Relaxed point defects in RbInTe2 (I4/mcm)

Each is one defect in a periodic cell, named by the atoms that it adds and removes. Nearby atoms may have rearranged, and its site needn't be the most stable one. Unless it was free, the lattice is the bulk crystal's, which may come from another functional.

One Rb vacancy (In12Rb11Te24, charge -1), relaxed in r2SCAN+rVV10:
47
Lattice="-8.8172 8.8172 0 8.8172 8.8172 0 4.4086 4.4086 -11.0847" pbc="T T T"
Te 10.297 11.677 -11.082
Te 2.868 7.338 -11.003
Te 2.898 16.12 -11.049
Rb -0.009 8.837 -9.246
In 4.455 8.842 -9.238
Rb 8.806 8.832 -9.246
In -0.042 13.213 -9.248
Rb 4.424 13.207 -9.241
In 8.794 13.184 -9.245
In 4.429 17.68 -9.24
Te 1.49 5.945 -7.483
Te 5.971 7.345 -7.401
Te 2.91 10.34 -7.391
Te -1.497 11.696 -7.368
Te 1.52 14.744 -7.441
Te 5.906 16.112 -7.389
Te 2.858 19.12 -7.406
Te 7.298 11.707 -7.329
Rb 4.405 4.418 -5.917
In 0.028 4.469 -5.561
Rb 0.018 8.796 -5.56
In 4.432 8.812 -5.555
In 0.039 13.218 -5.561
In 4.33 17.587 -5.556
Rb 4.397 13.246 -5.538
Rb 0.013 17.618 -5.45
Te -2.897 10.338 -3.814
Te 1.497 2.919 -3.703
Te -1.521 5.949 -3.705
Te 2.911 7.283 -3.706
Te 5.951 10.313 -3.699
Te 1.542 11.691 -3.703
Te -1.484 14.723 -3.711
Te 2.887 16.126 -3.59
Rb -4.391 13.205 -1.96
Rb -0.017 8.834 -1.876
In 4.418 8.798 -1.85
In -4.354 8.892 -1.85
In 0.006 13.191 -1.853
In -0.062 4.382 -1.849
Rb 4.427 13.203 -1.842
Rb 8.809 8.825 -1.491
Te 1.514 5.928 -0.08
Te -2.89 7.313 -0.008
Te 2.891 10.32 -0.014
Te -5.884 10.372 -0.004
Te 1.535 14.719 -0.045

One In vacancy (In11Rb12Te24, charge -3), relaxed in r2SCAN+rVV10:
47
Lattice="-8.8172 8.8172 0 8.8172 8.8172 0 4.4086 4.4086 -11.0847" pbc="T T T"
Te 10.325 11.71 -11.07
Te 7.304 14.735 -11.077
Te 2.869 16.1 -10.978
In -0.026 13.193 -9.263
Rb 4.422 4.621 -9.232
Rb 0.226 8.826 -9.234
Rb 8.544 8.829 -9.236
Rb 4.43 12.952 -9.238
In 8.782 13.193 -9.227
In 4.445 17.659 -9.243
Te 1.525 14.751 -7.484
Te 1.495 5.897 -7.401
Te -1.523 11.701 -7.37
Te 5.931 16.111 -7.401
Te 2.893 19.155 -7.413
Te 7.319 11.718 -7.288
Te 6.083 7.132 -7.202
Te 2.738 10.484 -7.232
In 4.403 8.814 -5.804
In 0.029 13.259 -5.567
In 4.377 17.603 -5.569
Rb 4.373 4.431 -5.532
Rb 0.035 8.787 -5.533
Rb 4.399 13.23 -5.537
Rb 0.009 17.63 -5.534
In 0.029 4.432 -5.448
Te 2.948 7.359 -3.765
Te -2.891 10.335 -3.776
Te 5.915 10.313 -3.833
Te 1.497 11.732 -3.676
Te -1.495 14.732 -3.68
Te 2.89 16.11 -3.662
Te 1.513 2.899 -3.629
Te -1.51 5.923 -3.643
Rb 4.399 4.452 -1.868
In -4.376 8.84 -1.871
Rb 0.047 8.813 -1.871
In 4.449 8.854 -1.913
Rb 8.733 8.851 -1.868
Rb 4.444 13.142 -1.867
In -0.03 13.206 -1.816
In -0.02 4.396 -1.595
Te 1.647 6.058 -0.215
Te -1.638 2.769 -0.098
Te -2.892 7.302 -0.045
Te -5.913 10.328 -0.05
Te 1.544 14.762 -0.004

One In vacancy (In11Rb12Te24, charge -2, atomic moments summing to 0.6 μB), relaxed in r2SCAN+rVV10:
47
Lattice="-8.8172 8.8172 0 8.8172 8.8172 0 4.4086 4.4086 -11.0847" pbc="T T T"
Te 10.336 11.716 -11.034
Te 7.303 14.741 -11.045
Te 2.875 16.095 -10.996
In -0.03 13.19 -9.275
Rb 4.435 4.601 -9.219
Rb 0.175 8.84 -9.224
Rb 8.586 8.816 -9.235
Rb 4.405 12.972 -9.231
In 8.78 13.193 -9.199
In 4.438 17.653 -9.25
Te 1.516 14.739 -7.486
Te 1.509 5.911 -7.407
Te -1.524 11.702 -7.378
Te 5.926 16.105 -7.41
Te 2.894 19.156 -7.422
Te 7.301 11.7 -7.298
Te 6.063 7.181 -7.183
Te 2.775 10.431 -7.213
In 4.403 8.804 -5.713
In 0.023 13.254 -5.568
In 4.38 17.605 -5.579
In 0.022 4.427 -5.495
Rb 4.382 4.426 -5.531
Rb 0.022 8.789 -5.528
Rb 4.403 13.238 -5.533
Rb 0.019 17.637 -5.527
Te -2.891 10.334 -3.782
Te 1.526 2.893 -3.684
Te -1.518 5.938 -3.695
Te 2.936 7.336 -3.674
Te 5.92 10.321 -3.695
Te 1.508 11.73 -3.691
Te -1.493 14.743 -3.694
Te 2.891 16.112 -3.675
In -4.379 8.841 -1.882
Rb 0.01 8.857 -1.873
Rb -4.361 13.225 -1.87
Rb 4.365 13.203 -1.873
Rb -0.021 17.601 -1.87
In 0.004 4.422 -1.763
In 4.427 8.83 -1.839
In -0.03 13.203 -1.832
Te 1.617 6.014 -0.227
Te -1.583 2.847 -0.14
Te -2.895 7.298 -0.054
Te -5.914 10.334 -0.055
Te 1.53 14.759 -0.014

One interstitial Rb atom (In12Rb13Te24, charge +1), relaxed in r2SCAN+rVV10:
49
Lattice="-8.8172 8.8172 0 8.8172 8.8172 0 4.4086 4.4086 -11.0847" pbc="T T T"
Te 10.364 11.649 -11.073
Te 1.462 11.638 -11.018
Te 5.987 19 -10.989
Rb 0.191 8.393 -9.437
In 0.277 13.585 -9.361
Rb 4.343 4.446 -9.337
In 4.258 9.005 -9.279
Rb 4.421 13.075 -9.252
Rb 8.785 8.827 -9.247
In 8.724 13.046 -9.25
In 4.406 17.391 -9.234
Te 1.487 5.727 -7.442
Te 5.714 7.568 -7.407
Rb -1.748 10.132 -7.359
Te 2.555 10.375 -7.392
Te -1.606 13.238 -7.377
Te 1.864 14.958 -7.444
Te 5.919 15.806 -7.375
Te 3.09 19.078 -7.39
Te 7.235 11.574 -7.345
Rb -0.005 17.626 -5.552
Rb 4.325 4.488 -5.468
In 4.213 8.938 -5.523
Rb 4.385 13.089 -5.532
In 8.772 13.09 -5.544
In 4.339 17.345 -5.532
Rb 0.225 8.345 -5.357
In 0.323 13.619 -5.433
Te -2.858 10.176 -3.861
Te 1.445 11.65 -3.766
Te 1.55 2.829 -3.717
Te -1.562 5.797 -3.697
Te 5.928 10.319 -3.743
Te 2.952 7.274 -3.57
Te 2.859 15.983 -3.588
Te -1.4 14.826 -3.533
In 0.05 4.357 -1.888
In -4.346 8.749 -1.889
Rb 4.388 13.118 -1.875
Rb -4.306 13.186 -1.903
Rb -0.049 8.752 -1.841
In 4.513 8.817 -1.821
In 0.037 13.142 -1.81
Rb 0.066 17.645 -1.814
Te -5.821 10.417 -0.173
Te 1.514 5.929 -0.085
Te -1.448 2.861 -0.038
Te 2.853 10.205 -0.013
Te -1.536 11.604 -0.007

One interstitial Rb atom (In12Rb13Te24, charge +2, atomic moments summing to 0.6 μB), relaxed in r2SCAN+rVV10:
49
Lattice="-8.8172 8.8172 0 8.8172 8.8172 0 4.4086 4.4086 -11.0847" pbc="T T T"
Te 1.401 11.654 -10.953
Te 5.975 18.987 -11.021
Rb 4.258 4.385 -9.382
Rb 0.175 8.414 -9.405
In 0.254 13.684 -9.397
In 4.326 8.897 -9.34
In 8.736 13.039 -9.258
Rb 0.066 17.693 -9.272
Rb 4.443 13.06 -9.248
In 4.419 17.379 -9.249
Te 1.49 5.725 -7.444
Te 5.939 7.59 -7.382
Te 2.73 10.247 -7.396
Rb -1.875 10.298 -7.37
Te 7.249 11.562 -7.35
Te -1.739 13.453 -7.383
Te 1.86 14.946 -7.448
Te 5.956 15.846 -7.378
Te 3.105 19.062 -7.39
Rb 4.41 13.078 -5.543
In 8.782 13.082 -5.543
In 4.351 17.33 -5.518
Rb 0.088 17.684 -5.524
Rb 4.233 4.444 -5.419
Rb 0.199 8.376 -5.382
In 4.251 8.837 -5.442
In 0.299 13.72 -5.404
Te -2.872 10.164 -3.833
Te 1.38 11.667 -3.832
Te 1.552 2.822 -3.702
Te -1.561 5.789 -3.705
Te 5.944 10.283 -3.736
Te 2.864 15.956 -3.59
Te 2.923 7.24 -3.544
Te -1.439 14.863 -3.52
In 0.039 4.348 -1.901
In -4.381 8.744 -1.877
Rb 4.375 13.097 -1.877
Rb -4.292 13.165 -1.897
Rb -0.071 8.723 -1.832
In 4.5 8.813 -1.808
In 0.001 13.138 -1.825
Rb 0.074 17.624 -1.823
Te -5.861 10.454 -0.193
Te 1.536 5.894 -0.088
Te -1.463 2.834 -0.046
Te 5.954 7.228 -0.012
Te 2.85 10.202 -0.008
Te -1.525 11.573 -0.002

One interstitial In atom (In13Rb12Te24, charge +3), relaxed in r2SCAN+rVV10:
49
Lattice="-8.8172 8.8172 0 8.8172 8.8172 0 4.4086 4.4086 -11.0847" pbc="T T T"
Te 2.941 7.334 -11.054
Te 10.385 11.67 -11.064
Te 7.343 14.746 -11.065
Te 2.865 16.003 -11.064
In 0.446 13.453 -9.529
In 4.422 17.531 -9.398
Rb 4.385 4.515 -9.328
Rb 0.121 8.849 -9.281
In 4.489 8.876 -9.265
Rb 8.781 8.863 -9.267
Rb 4.561 13.115 -9.263
In 8.828 13.172 -9.255
Te 1.525 5.915 -7.468
Te -1.394 12.217 -7.545
Te 5.962 7.335 -7.416
Te 2.929 10.351 -7.413
Te 1.687 14.807 -7.416
Te 3.106 19.128 -7.373
Te 7.362 11.682 -7.348
Te 5.995 16.194 -7.34
In -2.869 10.154 -6.659
In 0.062 4.419 -5.553
In 4.42 8.798 -5.552
Rb 4.337 4.611 -5.512
Rb 0.278 8.67 -5.488
Rb 8.732 8.829 -5.536
Rb 4.486 13.089 -5.525
In 0.189 13.378 -5.445
In 3.931 17.139 -5.41
Te -3.034 10.179 -3.836
Te 1.562 2.858 -3.731
Te -1.494 5.923 -3.728
Te 5.964 10.31 -3.739
Te 1.505 11.643 -3.718
Te -1.508 14.714 -3.677
Te 2.966 7.314 -3.604
Te 2.638 15.778 -3.431
In 0.02 4.37 -1.892
Rb 0.081 8.801 -1.888
In -0.032 13.13 -1.873
Rb -4.372 13.218 -1.889
In -4.489 8.556 -1.847
In 4.501 8.842 -1.81
Rb 8.742 8.882 -1.838
Rb 4.513 13.036 -1.848
Te 1.578 5.905 -0.111
Te -2.738 7.209 -0.124
Te -5.821 10.3 -0.115
Te 1.539 14.7 -0.069

One interstitial In atom (In13Rb12Te24, charge +1), relaxed in r2SCAN+rVV10:
49
Lattice="-8.8172 8.8172 0 8.8172 8.8172 0 4.4086 4.4086 -11.0847" pbc="T T T"
Te 2.879 7.333 -11.079
Te 1.474 11.715 -11.055
Te -1.554 14.714 -11.045
Te 5.686 18.976 -11.045
In 3.943 17.26 -9.375
Rb 4.306 4.537 -9.287
Rb 0.071 8.806 -9.268
In 4.433 8.865 -9.268
Rb 8.679 8.881 -9.304
Rb 4.447 13.153 -9.305
In 8.767 13.216 -9.264
In 0.117 13.366 -9.205
In -2.957 10.401 -8.056
Te 1.739 15.013 -7.55
Te 1.494 5.933 -7.447
Te 5.918 7.322 -7.413
Te 2.911 10.368 -7.426
Te 7.289 11.725 -7.36
Te 5.832 16.147 -7.447
Te 2.788 19.097 -7.438
Te -1.008 12.118 -6.935
In 0.013 4.442 -5.56
Rb 4.442 4.464 -5.564
In 4.39 8.83 -5.568
Rb 4.466 13.209 -5.554
Rb 0.059 8.839 -5.539
Rb 8.732 8.886 -5.544
In 4.204 17.5 -5.496
In 0.54 13.743 -5.286
Te -2.987 10.27 -3.82
Te 1.516 2.898 -3.732
Te -1.531 5.954 -3.741
Te 2.894 7.327 -3.684
Te 5.916 10.347 -3.736
Te -1.507 14.835 -3.675
Te 1.622 11.727 -3.622
Te 2.786 16.053 -3.57
In -0.049 4.389 -1.907
Rb 4.317 4.432 -1.928
Rb -0.001 8.763 -1.925
In 4.412 8.856 -1.855
In -0.155 13.094 -1.925
In -4.426 8.834 -1.821
Rb 8.775 8.849 -1.824
Rb 4.42 13.24 -1.805
Te -1.792 11.472 -0.239
Te 1.487 5.935 -0.117
Te 5.893 7.299 -0.009
Te 2.867 10.352 -0.014

One interstitial In atom (In13Rb12Te24, charge +2, atomic moments summing to 0.6 μB), relaxed in r2SCAN+rVV10:
49
Lattice="-8.8172 8.8172 0 8.8172 8.8172 0 4.4086 4.4086 -11.0847" pbc="T T T"
Te 10.384 11.678 -11.069
Te 7.335 14.733 -11.074
Te 2.942 7.325 -11.028
In 0.475 13.629 -9.551
Rb 4.456 4.463 -9.29
Rb 0.097 8.853 -9.266
In 4.507 8.864 -9.253
Rb 8.793 8.883 -9.258
Rb 4.543 13.124 -9.256
In 8.825 13.174 -9.255
In 4.374 17.521 -9.339
Te -1.17 12.129 -7.716
Te 1.552 5.899 -7.479
Te 5.975 7.311 -7.401
Te 2.942 10.326 -7.405
Te 7.349 11.688 -7.352
Te 1.742 14.891 -7.368
Te 5.94 16.127 -7.352
Te 3.018 19.105 -7.35
In -2.866 10.225 -6.665
In 0.068 4.415 -5.558
In 4.429 8.783 -5.551
Rb 4.369 4.561 -5.535
Rb 0.225 8.684 -5.516
Rb 8.749 8.833 -5.515
Rb 4.482 13.094 -5.508
In 0.188 13.352 -5.535
In 3.963 17.119 -5.409
Te -3.053 10.1 -3.795
Te 1.558 2.868 -3.724
Te -1.484 5.904 -3.725
Te 5.961 10.297 -3.726
Te 1.51 11.648 -3.741
Te -1.495 14.697 -3.734
Te 2.954 7.293 -3.627
Te 2.634 15.798 -3.406
In 0.016 4.364 -1.878
Rb 0.054 8.795 -1.896
In -0.031 13.131 -1.899
Rb -4.356 13.202 -1.906
In -4.522 8.617 -1.801
In 4.478 8.822 -1.819
Rb 8.736 8.862 -1.831
Rb 4.502 13.078 -1.824
Te 1.573 5.912 -0.105
Te -2.757 7.25 -0.074
Te -5.89 10.404 -0.103
Te -1.552 11.606 0
Te 1.493 14.661 -0.044

Te in place of one Rb atom (In12Rb11Te25, charge +1), relaxed in r2SCAN+rVV10:
48
Lattice="-8.8172 8.8172 0 8.8172 8.8172 0 4.4086 4.4086 -11.0847" pbc="T T T"
Te 2.938 16.121 -11.05
In 4.305 8.861 -9.35
In 0.034 13.308 -9.369
In 4.591 17.657 -9.378
Rb -0.006 8.847 -9.31
In 8.766 13.099 -9.311
Rb 4.431 13.205 -9.259
Rb 8.791 8.83 -9.181
Te -4.332 13.251 -8.084
Te 1.668 5.771 -7.585
Te 3.09 19.306 -7.599
Te 5.752 7.169 -7.54
Te -1.66 11.888 -7.533
Te 1.509 14.788 -7.47
Te 2.851 10.322 -7.426
Te 5.963 16.129 -7.442
Te 7.313 11.669 -7.342
In 0.131 4.319 -5.558
In 4.241 8.71 -5.562
Rb 0.009 8.762 -5.638
In -4.332 8.876 -5.606
Rb 4.401 13.247 -5.616
In -0.076 13.375 -5.589
Rb 0.012 17.616 -5.459
Rb 4.318 4.429 -4.877
Te 1.446 11.719 -3.878
Te -1.46 5.915 -3.843
Te 5.903 10.217 -3.848
Te -2.802 10.345 -3.762
Te 2.951 16.185 -3.758
Te 1.461 2.792 -3.599
Te 2.77 7.309 -3.605
Te -1.503 14.819 -3.647
Rb 4.421 13.175 -2.004
In -0.095 4.408 -1.885
In 4.441 8.802 -1.872
In -4.369 8.88 -1.907
Rb -0.019 8.853 -1.87
In 0.01 13.164 -1.918
Rb -4.381 13.201 -1.633
Rb 8.804 8.818 -1.436
Te 1.63 14.692 -0.196
Te 1.479 5.92 -0.08
Te -2.886 7.313 -0.064
Te -5.901 10.386 -0.07
Te -1.608 2.907 -0.03
Te 5.908 7.246 -0.037
Te 2.917 10.311 -0.024

Te in place of one Rb atom (In12Rb11Te25, charge +3), relaxed in r2SCAN+rVV10:
48
Lattice="-8.8172 8.8172 0 8.8172 8.8172 0 4.4086 4.4086 -11.0847" pbc="T T T"
Te 10.169 11.764 -11.068
Te -1.623 14.691 -11.076
Te 2.932 7.229 -11.044
Te 2.801 16.055 -11.037
Te 5.546 19.386 -10.856
Te 12.332 12.462 -9.322
Rb 8.696 8.726 -9.236
In 4.484 8.758 -9.228
Rb 0.06 8.929 -9.244
Rb 4.319 13.107 -9.237
In -0.094 13.221 -9.23
In 8.43 13.238 -9.245
In 4.402 17.363 -9.21
Te 1.677 5.641 -7.695
Te 1.522 14.759 -7.457
Te 2.892 19.115 -7.477
Te 5.905 7.171 -7.395
Te 2.947 10.252 -7.377
Te 6.07 16.064 -7.401
Te 7.223 11.644 -7.323
Te -1.492 11.725 -7.281
In 8.919 13.106 -5.584
Rb -4.339 13.239 -5.57
Rb 4.343 13.28 -5.568
Rb -0.047 17.57 -5.565
In 4.488 8.742 -5.55
In -4.077 8.769 -5.458
Rb 0.195 8.895 -5.458
In 0.038 13.309 -5.494
Te -1.325 5.928 -3.8
Te 5.999 10.467 -3.837
Te 2.963 16.253 -3.781
Te 1.609 2.831 -3.749
Te -2.748 10.41 -3.697
Te -1.564 14.816 -3.687
Te 3.037 7.353 -3.5
Te 1.543 11.902 -3.511
In 4.384 9.249 -1.952
In 0.058 4.315 -1.889
Rb 8.835 8.886 -1.923
Rb -4.445 13.118 -1.864
Rb 4.564 13.376 -1.899
Rb 0.015 8.781 -1.82
In -4.394 8.941 -1.841
In -0.197 13.293 -1.796
Te 1.529 5.895 -0.046
Te -2.95 7.338 -0.02
Te 2.81 10.519 -0.007

Te in place of one Rb atom (In12Rb11Te25, charge -1), relaxed in r2SCAN+rVV10:
48
Lattice="-8.8172 8.8172 0 8.8172 8.8172 0 4.4086 4.4086 -11.0847" pbc="T T T"
Te 1.523 11.714 -11.071
Te 2.909 16.14 -11.023
Te 10.396 11.84 -10.783
Te 3.773 4.133 -9.626
In 4.477 8.806 -9.272
In -0.079 13.183 -9.251
Rb 0.029 8.83 -9.242
Rb 4.38 13.195 -9.232
Rb 0.008 17.626 -9.201
In 4.516 17.695 -9.233
In 8.584 13.306 -9.076
Te 5.943 7.273 -7.414
Te 2.921 10.277 -7.397
Te -1.562 11.679 -7.385
Te 1.498 14.694 -7.442
Te 5.947 16.045 -7.398
Te 1.351 6.001 -7.334
Te 2.904 19.017 -7.319
Te 7.199 11.664 -7.239
Rb 4.31 4.388 -5.883
In -0.001 13.167 -5.574
In -0.116 4.502 -5.487
Rb 0 8.819 -5.534
In 4.449 8.772 -5.546
Rb 4.324 13.243 -5.536
In 4.328 17.432 -5.527
Rb 0.069 17.569 -5.492
Te -2.939 10.29 -3.814
Te 6.011 10.375 -3.789
Te 1.478 2.998 -3.706
Te -1.615 6.055 -3.682
Te 1.527 11.629 -3.746
Te -1.492 14.683 -3.707
Te 3.029 7.336 -3.544
Te 2.867 16.037 -3.529
In -0.054 4.526 -1.866
Rb -0.027 8.853 -1.854
Rb -4.361 13.137 -1.943
In 0.028 13.134 -1.872
Rb 4.48 13.168 -1.853
Rb 0.097 17.686 -1.853
In -4.363 8.857 -1.837
In 4.558 8.991 -1.801
Te 1.634 14.613 -0.137
Te -1.509 2.996 -0.043
Te 1.598 5.962 -0.032
Te -5.899 10.355 -0.006
Te 2.861 10.371 -0.006

Te in place of one Rb atom (In12Rb11Te25, charge -3), loosely relaxed in r2SCAN+rVV10:
48
Lattice="-8.8172 8.8172 0 8.8172 8.8172 0 4.4086 4.4086 -11.0847" pbc="T T T"
Te 2.952 7.27 -10.976
Te 1.507 11.75 -11.037
Te 2.911 16.143 -11.02
In 8.829 13.213 -9.252
Rb -0.011 8.829 -9.219
In 4.51 8.836 -9.243
Te -4.565 12.966 -9.178
Rb 4.43 13.242 -9.234
In -0.072 13.276 -9.227
Rb 0.111 17.732 -9.226
In 4.628 17.688 -9.24
Te 3.118 19.578 -7.722
Te 1.428 5.984 -7.392
Te 6.044 7.421 -7.365
Te 2.908 10.343 -7.427
Te 1.553 14.78 -7.433
Te 5.968 16.029 -7.365
Te 7.314 11.695 -7.331
Te -1.501 11.752 -7.349
Rb 4.46 4.528 -5.707
In 3.972 17.508 -5.674
In 4.411 8.834 -5.572
Rb -0.116 8.856 -5.573
In 0.131 13.139 -5.555
In -0.052 4.51 -5.531
Rb 4.383 13.25 -5.502
Rb 0.14 17.617 -5.421
Te 2.796 7.304 -3.801
Te -3.018 10.276 -3.836
Te 1.462 2.954 -3.693
Te -1.617 5.971 -3.68
Te 5.926 10.287 -3.696
Te 1.598 11.576 -3.683
Te -1.412 14.665 -3.705
Te 2.802 15.899 -3.339
Rb -4.366 13.192 -1.956
In -4.401 8.838 -1.879
Rb -0.113 8.849 -1.866
In 4.266 8.789 -1.898
In -0.11 4.419 -1.829
In 0.068 13.106 -1.847
Rb 4.547 13.102 -1.81
Rb 0.005 17.562 -1.567
Te 1.681 14.638 -0.181
Te 1.537 5.957 -0.075
Te 5.791 7.293 -0.132
Te 2.849 10.328 -0.007
Te -5.858 10.425 -0.018

Te in place of one Rb atom (In12Rb11Te25, charge +2, atomic moments summing to 0.6 μB), relaxed in r2SCAN+rVV10:
48
Lattice="-8.8172 8.8172 0 8.8172 8.8172 0 4.4086 4.4086 -11.0847" pbc="T T T"
Te 2.925 16.133 -11.028
In -0.008 13.329 -9.358
In 4.616 17.652 -9.381
Rb 0.001 8.843 -9.322
In 4.297 8.867 -9.33
In 8.759 13.069 -9.315
Rb 8.783 8.828 -9.207
Rb 4.425 13.209 -9.246
Te -4.359 13.257 -8.329
Te 1.71 5.728 -7.578
Te 3.137 19.356 -7.599
Te 5.709 7.12 -7.512
Te -1.741 11.933 -7.515
Te 1.495 14.788 -7.472
Te 2.841 10.319 -7.411
Te 5.973 16.135 -7.433
Te 7.323 11.651 -7.333
Rb 0.002 8.766 -5.586
In -4.307 8.872 -5.582
Rb 4.399 13.245 -5.611
In -0.071 13.407 -5.563
In 0.128 4.294 -5.536
In 4.213 8.723 -5.526
Rb 0.03 17.62 -5.452
Rb 4.334 4.439 -5.014
Te 5.913 10.226 -3.856
Te 1.425 11.719 -3.872
Te -1.444 5.895 -3.818
Te 2.955 16.183 -3.762
Te -2.811 10.367 -3.741
Te 1.506 2.794 -3.596
Te 2.781 7.294 -3.58
Te -1.525 14.821 -3.633
Rb 4.443 13.166 -1.992
In -0.061 4.386 -1.866
In 4.465 8.809 -1.868
In -4.382 8.883 -1.898
Rb -0.022 8.853 -1.854
In -0.005 13.167 -1.906
Rb -4.382 13.207 -1.684
Rb 8.808 8.808 -1.528
Te 1.631 14.705 -0.192
Te -5.941 10.388 -0.08
Te -1.587 2.876 -0.012
Te 1.481 5.916 -0.046
Te -2.918 7.318 -0.031
Te 5.944 7.257 -0.031
Te 2.936 10.311 -0.015

Te in place of one Rb atom (In12Rb11Te25, charge -2, atomic moments summing to 0.6 μB), loosely relaxed in r2SCAN+rVV10:
48
Lattice="-8.8172 8.8172 0 8.8172 8.8172 0 4.4086 4.4086 -11.0847" pbc="T T T"
Te 1.507 11.745 -11.051
Te 7.248 14.747 -11.08
Te 2.897 16.109 -11.072
Te 2.915 7.274 -10.947
Rb 8.861 8.887 -9.257
In 4.59 17.631 -9.332
Rb -0.005 8.841 -9.229
In 4.489 8.833 -9.216
Rb 4.422 13.216 -9.238
In 8.812 13.217 -9.248
In -0.065 13.255 -9.221
Te -4.562 12.857 -9.09
Te 3.082 19.477 -7.748
Te 1.553 14.798 -7.45
Te 1.396 5.993 -7.386
Te 2.895 10.345 -7.419
Te 5.933 16.08 -7.387
Te 6.023 7.401 -7.348
Te -1.469 11.732 -7.315
Te 7.306 11.704 -7.33
Rb 4.43 4.531 -5.651
Rb -0.086 8.835 -5.567
In 4.4 8.836 -5.56
In 0.128 13.191 -5.553
In 4.202 17.626 -5.621
In -0.05 4.496 -5.515
Rb 4.394 13.262 -5.525
Rb 0.083 17.633 -5.433
Te 2.804 7.303 -3.774
Te -2.935 10.331 -3.787
Te 1.477 2.93 -3.695
Te 5.924 10.297 -3.695
Te 1.6 11.596 -3.72
Te -1.429 14.695 -3.711
Te -1.584 5.948 -3.631
Te 2.865 16.035 -3.503
Rb -0.059 8.824 -1.864
In 4.276 8.809 -1.891
In -4.38 8.87 -1.859
In 0.052 13.098 -1.897
Rb -4.394 13.226 -1.942
In -0.086 4.36 -1.811
Rb 4.502 13.118 -1.815
Rb 0.011 17.556 -1.575
Te 1.667 14.614 -0.203
Te 1.511 5.935 -0.07
Te 5.783 7.298 -0.116
Te -5.884 10.394 -0.005

Te in place of one In atom (In11Rb12Te25, charge +1), relaxed in r2SCAN+rVV10:
48
Lattice="-8.8172 8.8172 0 8.8172 8.8172 0 4.4086 4.4086 -11.0847" pbc="T T T"
Te 10.341 11.712 -11.06
Te 7.305 14.751 -11.067
Te 2.895 16.124 -11.046
In -0.026 13.193 -9.251
Rb -0.044 8.849 -9.235
Te 4.408 8.845 -9.203
Rb 8.829 8.83 -9.246
Rb -4.374 13.178 -9.233
Rb 4.422 13.231 -9.246
In 8.791 13.202 -9.223
In 4.439 17.663 -9.247
Te 1.521 14.745 -7.466
Te 1.538 5.934 -7.449
Te 5.922 16.121 -7.396
Te 2.898 19.151 -7.403
Te 5.97 7.28 -7.265
Te -1.517 11.709 -7.346
Te 7.296 11.687 -7.348
Te 2.858 10.389 -7.235
In 0.026 4.435 -5.572
In 0.04 13.252 -5.569
In 4.377 17.606 -5.552
Rb 4.373 4.384 -5.539
Rb -0.029 8.774 -5.529
Rb 4.417 13.291 -5.535
Rb 0.059 17.646 -5.538
In 4.382 8.793 -5.41
Te -2.894 10.333 -3.76
Te -1.512 14.754 -3.754
Te 1.518 2.89 -3.715
Te -1.51 5.935 -3.711
Te 5.945 10.347 -3.67
Te 1.534 11.703 -3.743
Te 2.868 7.271 -3.56
Te 2.894 16.117 -3.646
In -0.027 4.378 -1.923
In -4.373 8.839 -1.855
Rb -0.047 8.884 -1.858
Rb -4.336 13.167 -1.866
In -0.03 13.191 -1.881
Rb 4.373 13.241 -1.857
Rb 0.019 17.596 -1.867
In 4.438 8.845 -1.796
Te 1.566 5.963 -0.177
Te 1.508 14.733 -0.078
Te -1.557 2.848 -0.039
Te -2.884 7.291 0
Te -5.917 10.335 -0.007

Rb in place of one Te atom (In12Rb13Te23, charge +1), relaxed in r2SCAN+rVV10:
48
Lattice="-8.8172 8.8172 0 8.8172 8.8172 0 4.4086 4.4086 -11.0847" pbc="T T T"
Te 2.507 6.921 -11.001
Te 2.954 16.18 -11.036
In 4.304 8.713 -9.588
Rb -0.055 8.814 -9.246
Rb -4.413 13.164 -9.24
In -0.018 13.206 -9.221
In 8.841 13.252 -9.168
In 4.493 17.718 -9.22
Rb 4.306 13.353 -9.132
Rb 0.132 17.53 -9.134
Te 5.901 7.329 -7.589
Te 2.918 10.312 -7.596
Te 1.508 14.728 -7.381
Te 5.935 16.127 -7.375
Te 2.904 19.169 -7.381
Te 1.508 5.905 -7.332
Te -1.525 11.699 -7.35
Te 7.32 11.722 -7.303
In 4.431 8.844 -5.716
Rb 4.41 4.46 -5.573
Rb 0.04 8.811 -5.567
In 4.329 17.562 -5.555
In 0 13.216 -5.534
Rb 4.415 13.268 -5.507
Rb 0.026 17.629 -5.506
In 0.031 4.431 -5.373
Te 5.966 10.362 -3.864
Te -2.911 10.313 -3.827
Te 2.96 7.37 -3.719
Te 1.543 11.725 -3.703
Te -1.492 14.766 -3.71
Te 2.876 16.1 -3.617
Te 1.493 2.95 -3.45
Te -1.446 5.896 -3.452
Rb -0.165 9.024 -1.959
Rb -4.207 13.057 -1.955
In -4.376 8.85 -1.87
In 4.53 8.94 -1.929
In 0.036 13.258 -1.864
Rb 8.775 8.78 -1.836
Rb 4.377 13.184 -1.83
In -0.2 4.2 -1.48
Rb 2.206 6.62 -0.2
Te 1.564 14.784 -0.053
Te 5.806 7.233 -0.006
Te -2.861 7.336 -0.002
Te 2.826 10.222 -0.008
Te -5.886 10.366 -0.004
